Relaxed structures: PtTe

In PtTe, every Pt atom was replaced by Pd or Sn. Each began in the structure of PtTe, and the atoms and the lattice relaxed within its symmetry.

PtTe (P42/mmc), relaxed in PBEsol (our DFT code):
{"group": "P4_2/mmc", "cell": {"a": 3.934, "c": 6.757}, "sites": [["Pt", "2c", 0, 0.5, 0], ["Te", "2e", 0, 0, 0.25]]}

PtTe (P42/mmc), relaxed in rev-vdW-DF2 (CP2K):
{"group": "P4_2/mmc", "cell": {"a": 3.955, "c": 7.026}, "sites": [["Pt", "2c", 0, 0.5, 0], ["Te", "2e", 0, 0, 0.25]]}

PdTe (P42/mmc), relaxed in PBEsol (our DFT code):
{"group": "P4_2/mmc", "cell": {"a": 4.029, "c": 6.564}, "sites": [["Pd", "2c", 0, 0.5, 0], ["Te", "2e", 0, 0, 0.25]]}

PdTe (P42/mmc), relaxed in r2SCAN (our DFT code):
{"group": "P4_2/mmc", "cell": {"a": 4.048, "c": 6.657}, "sites": [["Pd", "2c", 0, 0.5, 0], ["Te", "2e", 0, 0, 0.25]]}

PdTe (P42/mmc), relaxed in rev-vdW-DF2 (CP2K):
{"group": "P4_2/mmc", "cell": {"a": 4.041, "c": 6.905}, "sites": [["Pd", "2c", 0, 0.5, 0], ["Te", "2e", 0, 0, 0.25]]}

SnTe (P42/mmc), unstable to distortion according to a learned potential, relaxed in PBEsol (our DFT code):
{"group": "P4_2/mmc", "cell": {"a": 4.022, "c": 8.763}, "sites": [["Sn", "2c", 0, 0.5, 0], ["Te", "2e", 0, 0, 0.25]]}

SnTe (P42/mmc), unstable to distortion according to a learned potential, relaxed in r2SCAN (our DFT code):
{"group": "P4_2/mmc", "cell": {"a": 4.12, "c": 8.767}, "sites": [["Sn", "2c", 0, 0.5, 0], ["Te", "2e", 0, 0, 0.25]]}

SnTe (P42/mmc), unstable to distortion according to a learned potential, relaxed in rev-vdW-DF2 (CP2K):
{"group": "P4_2/mmc", "cell": {"a": 4.213, "c": 8.93}, "sites": [["Sn", "2c", 0, 0.5, 0], ["Te", "2e", 0, 0, 0.25]]}

SnTe (P42/mmc), held on the lattice of PtTe, relaxed in PBEsol (our DFT code):
{"group": "P4_2/mmc", "cell": {"a": 3.934, "c": 6.757}, "sites": [["Sn", "2c", 0, 0.5, 0], ["Te", "2e", 0, 0, 0.25]]}

SnTe (P42/mmc), held on the lattice of PtTe, relaxed in r2SCAN (our DFT code):
{"group": "P4_2/mmc", "cell": {"a": 3.949, "c": 6.816}, "sites": [["Sn", "2c", 0, 0.5, 0], ["Te", "2e", 0, 0, 0.25]]}

SnTe (P42/mmc), held on the lattice of PtTe, relaxed in rev-vdW-DF2 (CP2K):
{"group": "P4_2/mmc", "cell": {"a": 3.955, "c": 7.026}, "sites": [["Sn", "2c", 0, 0.5, 0], ["Te", "2e", 0, 0, 0.25]]}
